Relaxed structures from a DFT study of gaseous AlMe2(NHMe); name: dimethyl(methylamido)aluminium

They can include metastable forms and fragments. An ion may have rearranged or come apart. Learned potentials proposed many of the starting structures.

The neutral form of AlMe2(NHMe) (1 Al, 3 C, 10 H and 1 N atoms, singlet), relaxed in ωB97X-D3(BJ):
15
pbc="F F F"
Al -0.39 -0.387 0.121
C 0.041 -1.024 -1.676
H -0.548 -1.912 -1.957
H 1.108 -1.295 -1.765
H -0.149 -0.248 -2.437
C -1.715 -1.221 1.287
H -1.813 -0.715 2.262
H -2.714 -1.226 0.815
H -1.462 -2.277 1.486
C 1.503 1.811 0.029
N 0.484 1.039 0.722
H 2.473 1.806 0.559
H 1.209 2.866 -0.12
H 1.678 1.381 -0.97
H 0.296 1.403 1.645

The cation of AlMe2(NHMe) (1 Al, 3 C, 10 H and 1 N atoms, charge +1, doublet), relaxed in ωB97X-D3(BJ):
15
pbc="F F F"
Al -0.512 -0.6 0.045
C -0.126 -0.932 -1.804
H -0.7 -1.795 -2.177
H 0.943 -1.152 -1.969
H -0.383 -0.067 -2.439
C -1.566 -1.227 1.517
H -0.932 -1.536 2.366
H -2.245 -0.441 1.892
H -2.186 -2.092 1.235
C 1.472 1.733 -0.109
N 0.563 0.95 0.661
H 2.476 1.704 0.365
H 1.171 2.8 -0.068
H 1.527 1.384 -1.147
H 0.498 1.27 1.63

The anion of AlMe2(NHMe) (1 Al, 3 C, 10 H and 1 N atoms, charge -1, doublet), relaxed in ωB97X-D3(BJ):
15
pbc="F F F"
Al 0.012 -0.7 0.342
C 0.093 -1.089 -1.62
H -0.172 -2.141 -1.829
H 1.09 -0.911 -2.06
H -0.631 -0.445 -2.159
C -1.724 -1.176 1.214
H -1.744 -0.898 2.283
H -2.554 -0.637 0.713
H -1.938 -2.258 1.152
C 1.5 1.794 0.066
N 0.394 1.078 0.666
H 2.472 1.663 0.591
H 1.316 2.887 -0.006
H 1.655 1.435 -0.966
H 0.231 1.398 1.613
